Relaxed structures: InAs/In0.25Al0.5625Ga0.1875As0.3125Sb0.6875 on InP(001)

Each layer is strained to the substrate's lattice, and an alloy is one quasirandom cell.

Bulk In0.25Al0.5625Ga0.1875As0.3125Sb0.6875, strained in its (001) plane (9 Al, 5 As, 3 Ga, 4 In and 11 Sb atoms), relaxed in r2SCAN+rVV10:
32
Lattice="8.3226 0 0 0 8.3226 0 0 0 12.5845" pbc="T T T"
Al 0.112 4.032 0.819
In 0.012 0.126 0.907
Al 4.037 4.124 0.911
In 4.16 0.04 0.972
Sb 6.238 4.123 2.338
As 2.074 4.096 2.368
As 2.078 0.028 2.54
As 6.249 0.052 2.533
Al 2.094 6.196 3.76
Al 6.231 6.308 3.847
Al 2.179 2.096 3.862
Ga 6.141 2.047 3.963
Sb 0.024 2.145 5.354
As 4.12 2.078 5.406
Sb 0.023 6.154 5.364
Sb 4.139 6.249 5.46
Al 4.142 4.021 6.93
Al 4.128 0.147 6.956
Al 0.022 4.138 7.016
In 0.031 8.32 7.046
Sb 6.234 4.041 8.533
Sb 2.095 4.123 8.618
Sb 2.18 0.043 8.733
Sb 6.148 0.13 8.66
Al 2.102 6.219 10.21
In 6.205 6.201 10.226
Ga 2.006 2.111 10.308
Ga 6.342 2.137 10.328
As 0.028 2.159 11.793
Sb 4.16 2.161 11.796
Sb 0.085 6.181 11.881
Sb 4.056 6.169 11.915

A superlattice of the two layers (14 Al, 33 As, 4 Ga, 30 In and 15 Sb atoms), relaxed in r2SCAN:
96
Lattice="8.3226 0 0 0 8.3226 0 0 0 37.8" pbc="T T T"
In 4.135 0.059 0.667
In 4.162 4.087 0.671
In 8.312 4.155 0.814
In 0.021 8.315 0.806
As 2.118 0.011 2.344
As 6.201 0.005 2.299
As 2.117 4.145 2.321
As 6.196 4.144 2.327
In 2.087 2.085 3.93
In 6.231 2.067 3.915
In 2.108 6.233 3.902
In 6.207 6.245 3.891
As 4.163 2.079 5.516
As 8.317 2.08 5.495
As 4.161 6.238 5.516
As 8.317 6.238 5.457
In 4.161 4.158 7.099
In 8.319 4.17 7.072
In 4.159 8.321 7.093
In 8.321 8.31 7.066
As 2.072 4.162 8.676
As 6.247 4.162 8.673
As 2.072 8.319 8.665
As 6.247 8.32 8.663
In 2.078 2.073 10.257
In 6.242 2.075 10.251
In 2.079 6.247 10.259
In 6.242 6.245 10.252
As 4.164 2.07 11.846
As 8.317 2.069 11.84
As 4.165 6.253 11.841
As 8.317 6.252 11.839
In 0 4.161 13.402
In 4.161 4.165 13.413
In 8.305 8.322 13.44
In 4.177 8.319 13.452
As 2.074 4.169 14.985
As 6.249 4.167 14.988
As 2.072 8.315 15.01
As 6.249 8.317 15.069
In 2.076 2.087 16.562
In 6.25 2.118 16.608
In 2.059 6.235 16.589
In 6.263 6.203 16.627
As 0.025 2.164 18.194
As 4.14 2.15 18.162
As 0.019 6.169 18.244
As 4.143 6.165 18.166
Al 0.104 4.144 19.642
Al 4.065 4.157 19.558
In 0.003 0.03 19.74
In 4.164 8.319 19.672
As 2.131 4.146 21.093
Sb 6.202 4.154 21.104
As 2.117 0.006 21.295
As 6.211 0.034 21.307
Al 2.131 6.197 22.542
Al 2.195 2.116 22.58
Al 6.198 6.31 22.642
Ga 6.133 2.058 22.709
Sb 0.036 2.147 24.087
Sb 0.027 6.154 24.114
As 4.115 2.084 24.165
Sb 4.136 6.254 24.277
Al 4.125 0.165 25.739
Al 4.141 4.013 25.712
In 0.037 0 25.802
Al 0.027 4.136 25.77
Sb 6.242 4.038 27.302
Sb 6.154 0.135 27.433
Sb 2.091 4.124 27.392
Sb 2.177 0.048 27.514
Al 2.107 6.218 28.993
In 6.195 6.2 29.003
Ga 2.01 2.117 29.092
Ga 6.344 2.14 29.108
As 0.03 2.159 30.569
Sb 4.163 2.171 30.592
Sb 0.083 6.177 30.658
Sb 4.052 6.158 30.717
Al 0.112 4.025 32.182
In 0.015 0.127 32.267
Al 4.038 4.12 32.321
In 4.155 0.043 32.351
Sb 6.265 4.114 33.731
As 2.047 4.083 33.762
As 2.065 0.041 33.918
As 6.261 0.058 33.896
Al 2.05 6.2 35.127
Al 6.28 6.319 35.213
Al 2.16 2.091 35.289
Ga 6.153 2.035 35.364
Sb 4.142 6.23 36.718
Sb 0.007 2.078 36.818
As 4.134 2.076 36.773
Sb 0.027 6.231 36.798
